Relaxed structures from a DFT study of CH3C adsorbed on N/Ti-terminated TiN(100)

They can include metastable forms and reference structures, such as a clean host or a free molecule. Learned potentials proposed many of the starting structures, and made any amorphous part.

A slab (C2H3N48Ti48), relaxed in rev-vdW-DF2 with the first 48 atoms held:
101
Lattice="10.7848 0 0 -4.148 9.9552 0 0 0 22.5" pbc="T T F"
N 0.01 0 6
Ti 2.084 0.415 6
N 4.158 0.83 6
Ti 6.232 1.244 6
N 8.306 1.659 6
Ti -0.405 2.074 6
N 1.669 2.489 6
Ti 3.743 2.904 6
N 5.817 3.318 6
Ti 7.891 3.733 6
N -0.82 4.148 6
Ti 1.254 4.563 6
N 3.328 4.978 6
Ti 5.402 5.392 6
N 7.476 5.807 6
Ti -1.234 6.222 6
N 0.84 6.637 6
Ti 2.914 7.052 6
N 4.988 7.466 6
Ti 7.062 7.881 6
N -1.649 8.296 6
Ti 0.425 8.711 6
N 2.499 9.126 6
Ti 4.573 9.54 6
Ti 0.01 0 8.115
N 2.084 0.415 8.115
Ti 4.158 0.83 8.115
N 6.232 1.244 8.115
Ti 8.306 1.659 8.115
N -0.405 2.074 8.115
Ti 1.669 2.489 8.115
N 3.743 2.904 8.115
Ti 5.817 3.318 8.115
N 7.891 3.733 8.115
Ti -0.82 4.148 8.115
N 1.254 4.563 8.115
Ti 3.328 4.978 8.115
N 5.402 5.392 8.115
Ti 7.476 5.807 8.115
N -1.234 6.222 8.115
Ti 0.84 6.637 8.115
N 2.914 7.052 8.115
Ti 4.988 7.466 8.115
N 7.062 7.881 8.115
Ti -1.649 8.296 8.115
N 0.425 8.711 8.115
Ti 2.499 9.126 8.115
N 4.573 9.54 8.115
N 0.011 0.001 10.245
Ti 2.084 0.43 10.229
N 4.161 0.832 10.239
Ti 6.231 1.245 10.227
N 8.313 1.657 10.238
Ti -0.4 2.077 10.204
N 5.816 3.315 10.239
Ti 7.886 3.73 10.215
N -0.822 4.152 10.236
Ti 1.265 4.556 10.209
Ti 5.388 5.387 10.229
N 7.472 5.808 10.236
Ti -1.243 6.228 10.209
N 0.835 6.637 10.236
Ti 2.913 7.045 10.204
N 4.987 7.466 10.245
Ti 7.061 7.882 10.213
N -1.651 8.3 10.236
Ti 0.425 8.717 10.215
N 2.503 9.12 10.238
Ti 4.578 9.537 10.219
N 1.668 2.492 10.272
Ti 3.722 2.918 10.281
N 3.325 4.977 10.272
Ti 4.195 0.723 12.219
Ti 8.319 1.641 12.23
Ti 5.929 3.325 12.22
Ti -0.842 4.163 12.221
Ti 7.478 5.824 12.229
Ti 0.817 6.651 12.221
Ti 4.996 7.467 12.239
Ti -1.664 8.287 12.229
Ti 2.52 9.12 12.23
Ti -4.135 9.948 12.239
Ti 1.612 2.499 12.342
N 1.189 4.606 12.299
Ti 3.297 5.027 12.343
N 2.095 0.417 12.395
N 6.241 1.238 12.39
N -0.401 2.076 12.395
N 3.796 2.867 12.377
N 7.905 3.735 12.396
N 5.405 5.381 12.395
N -1.244 6.228 12.374
N 2.913 7.047 12.395
N 7.061 7.882 12.388
N 0.428 8.697 12.396
N 4.579 9.536 12.386
C 3.204 3.264 13.594
C 3.826 2.839 14.904
H 3.856 1.737 15.031
H 4.864 3.211 15.035
H 3.241 3.236 15.745

A slab (C2H3N48Ti48), relaxed in rev-vdW-DF2 with the first 48 atoms held:
101
Lattice="10.7848 0 0 -4.148 9.9552 0 0 0 22.5" pbc="T T F"
N 0.01 0 6
Ti 2.084 0.415 6
N 4.158 0.83 6
Ti 6.232 1.244 6
N 8.306 1.659 6
Ti -0.405 2.074 6
N 1.669 2.489 6
Ti 3.743 2.904 6
N 5.817 3.318 6
Ti 7.891 3.733 6
N -0.82 4.148 6
Ti 1.254 4.563 6
N 3.328 4.978 6
Ti 5.402 5.392 6
N 7.476 5.807 6
Ti -1.234 6.222 6
N 0.84 6.637 6
Ti 2.914 7.052 6
N 4.988 7.466 6
Ti 7.062 7.881 6
N -1.649 8.296 6
Ti 0.425 8.711 6
N 2.499 9.126 6
Ti 4.573 9.54 6
Ti 0.01 0 8.115
N 2.084 0.415 8.115
Ti 4.158 0.83 8.115
N 6.232 1.244 8.115
Ti 8.306 1.659 8.115
N -0.405 2.074 8.115
Ti 1.669 2.489 8.115
N 3.743 2.904 8.115
Ti 5.817 3.318 8.115
N 7.891 3.733 8.115
Ti -0.82 4.148 8.115
N 1.254 4.563 8.115
Ti 3.328 4.978 8.115
N 5.402 5.392 8.115
Ti 7.476 5.807 8.115
N -1.234 6.222 8.115
Ti 0.84 6.637 8.115
N 2.914 7.052 8.115
Ti 4.988 7.466 8.115
N 7.062 7.881 8.115
Ti -1.649 8.296 8.115
N 0.425 8.711 8.115
Ti 2.499 9.126 8.115
N 4.573 9.54 8.115
N 0.011 0.001 10.24
Ti 2.086 0.417 10.227
N 4.163 0.831 10.235
Ti 6.233 1.23 10.21
N 8.306 1.657 10.241
Ti -0.401 2.085 10.222
N 1.668 2.494 10.235
Ti 3.735 2.891 10.205
N 5.814 3.311 10.236
Ti 7.892 3.74 10.205
N -0.825 4.153 10.243
Ti 1.241 4.558 10.21
N 3.323 4.972 10.236
Ti 5.41 5.403 10.208
Ti -1.255 6.222 10.228
N 0.838 6.636 10.241
Ti 2.92 7.055 10.205
N -1.648 8.298 10.241
Ti 0.434 8.719 10.222
N 2.506 9.123 10.243
Ti 4.581 9.522 10.229
N 7.475 5.807 10.271
N 4.988 7.465 10.271
Ti 7.044 7.855 10.279
Ti 0.006 0.119 12.219
Ti 4.169 0.845 12.23
Ti 8.29 1.662 12.23
Ti 1.679 2.504 12.23
Ti 5.802 3.299 12.218
Ti -0.818 4.147 12.24
Ti 3.317 4.956 12.218
Ti 0.848 6.623 12.23
Ti -1.538 8.338 12.219
Ti 2.497 9.127 12.24
N 5.357 5.325 12.302
Ti 7.459 5.747 12.34
Ti 4.939 7.427 12.34
N 2.089 0.423 12.391
N 6.238 1.24 12.385
N -0.413 2.096 12.399
N 3.739 2.898 12.378
N 7.88 3.733 12.395
N 1.248 4.567 12.385
N -1.236 6.237 12.393
N 2.918 7.041 12.395
N 7.101 7.94 12.374
N 0.449 8.712 12.399
N 4.587 9.545 12.393
C 6.708 7.35 13.591
C 7.127 7.976 14.901
H -2.557 8.014 15.034
H 6.746 9.011 15.028
H 6.728 7.39 15.742
